Relaxed surfaces of LiBr (F-43m)

Miller indices refer to the conventional cell with roughly a = 5.9 Å. A slab's termination, or an adsorbate's site, needn't be the most stable one. Unless it was free, the lattice is the bulk crystal's, which may come from another functional.

A (110) slab (8 Br and 8 Li atoms), relaxed in r2SCAN:
16
Lattice="4.1347 0 0 0 5.8473 0 0 0 28.5313" pbc="T T F"
Br 2.067 1.476 6.97
Li 0 0.27 7.379
Li 2.067 2.877 9.027
Br 0 4.342 9.114
Br 2.067 1.422 11.137
Li 0 5.8 11.191
Li 2.067 2.871 13.213
Br 0 4.334 13.247
Br 2.067 1.41 15.284
Li 0 5.794 15.318
Li 2.067 2.876 17.34
Br 0 4.345 17.394
Br 2.067 1.418 19.417
Li 0 5.8 19.505
Li 2.067 3.194 21.152
Br 0 4.399 21.561

A (331) slab (12 Br and 12 Li atoms), relaxed in r2SCAN with the first 10 atoms held:
24
Lattice="4.1347 0 0 2.0673 9.0113 0 0 0 29.1514" pbc="T T F"
Li 4.135 0.949 11.39
Br 4.135 5.691 12.396
Li 2.067 4.269 12.731
Br 0 0 13.737
Li 4.135 7.588 14.073
Br 2.067 3.32 15.079
Li 4.135 1.897 15.414
Br 4.135 6.64 16.42
Li 2.067 5.217 16.756
Br 4.135 0.949 17.762
Br 2.067 1.325 7.062
Li 4.135 0.262 7.651
Br 4.135 4.68 8.415
Li 2.067 3.343 8.53
Br 2.067 8.015 9.833
Li 4.135 6.563 9.913
Br 2.067 2.341 11.171
Li 4.135 8.597 17.862
Br 2.067 4.26 19.128
Li 4.135 2.846 19.413
Li 2.067 6.404 20.221
Br 4.135 7.694 20.46
Li 2.067 0.882 21.609
Br 4.135 2.094 21.831

A (210) slab (24 Br and 24 Li atoms), relaxed in r2SCAN with the first 22 atoms held:
48
Lattice="7.1614 0 0 -2.3871 10.6757 0 0 0 29.7499" pbc="T T F"
Br 0 1.601 11.606
Br 2.387 6.939 11.606
Li 4.774 1.068 12.26
Li 0 6.405 12.26
Br 3.581 3.203 12.914
Br -1.194 8.541 12.914
Li 1.194 2.669 13.567
Li 3.581 8.007 13.567
Br 0 4.804 14.221
Br 2.387 10.142 14.221
Li 4.774 4.27 14.875
Li 0 9.608 14.875
Br 1.194 1.068 15.529
Br 3.581 6.405 15.529
Li 5.968 0.534 16.182
Li 1.194 5.872 16.182
Br 4.774 2.669 16.836
Br 0 8.007 16.836
Li 2.387 2.135 17.49
Li 4.774 7.473 17.49
Br 1.194 4.27 18.144
Br 3.581 9.608 18.144
Li 3.238 10.078 7.443
Br 1.508 8.185 7.48
Br 5.846 1.846 7.595
Li -0.539 7.246 8.559
Li 3.702 1.877 8.724
Br 2.319 3.816 8.961
Br 4.915 9.039 9.007
Li -0.013 3.089 9.466
Li 2.532 8.484 9.719
Br -1.132 5.36 10.177
Br 1.232 10.651 10.356
Li 3.58 4.806 10.866
Li -1.178 10.187 10.987
Li 5.945 3.925 18.763
Li 1.244 8.921 18.868
Br 2.416 0.463 19.334
Br 4.682 5.991 19.603
Li 7.135 0.04 19.987
Li 2.236 5.259 20.335
Br 6.01 2.224 20.648
Br 1.14 7.448 20.856
Li 3.649 1.784 21.002
Li -1.271 7.627 21.216
Br 2.301 3.393 22.181
Li 0.591 1.627 22.346
Br -2.057 9.785 22.255

A (211) slab (26 Br and 26 Li atoms), relaxed in r2SCAN with the first 24 atoms held:
52
Lattice="8.2693 0 0 0 10.1278 0 0 0 29.5765" pbc="T T F"
Br 0 4.22 11.804
Br 4.135 4.22 11.804
Li 0 6.752 11.804
Li 4.135 6.752 11.804
Br 2.067 0.844 12.998
Br 6.202 0.844 12.998
Li 2.067 3.376 12.998
Li 6.202 3.376 12.998
Li 0 0 14.191
Li 4.135 0 14.191
Br 0 7.596 14.191
Br 4.135 7.596 14.191
Br 2.067 4.22 15.385
Br 6.202 4.22 15.385
Li 2.067 6.752 15.385
Li 6.202 6.752 15.385
Br 0 0.844 16.579
Br 4.135 0.844 16.579
Li 0 3.376 16.579
Li 4.135 3.376 16.579
Li 2.067 0 17.772
Li 6.202 0 17.772
Br 2.067 7.596 17.772
Br 6.202 7.596 17.772
Br 0 7.556 6.916
Li 0.002 9.844 7.518
Br 2.067 4.14 8.18
Br 6.202 4.141 8.18
Li 1.719 6.496 8.376
Li 6.551 6.496 8.376
Br 4.134 0.769 9.295
Li 4.135 3.302 9.355
Li 0 3.426 9.368
Br 0 0.877 9.572
Li 2.188 0.044 10.615
Li 6.081 0.044 10.615
Br 2.065 7.607 10.569
Br 6.205 7.607 10.569
Br 4.155 4.21 18.96
Br 8.25 4.212 18.958
Li 0.005 6.763 19.036
Li 4.13 6.762 19.036
Li 2.066 3.373 19.955
Br 6.2 0.833 20.143
Br 2.067 0.87 20.224
Li 6.204 3.402 20.311
Li 4.165 9.87 21.024
Li 8.236 9.875 21.024
Br 0.013 7.516 21.399
Br 4.126 7.511 21.401
Li 6.207 6.383 22.164
Br 6.219 4.043 22.595
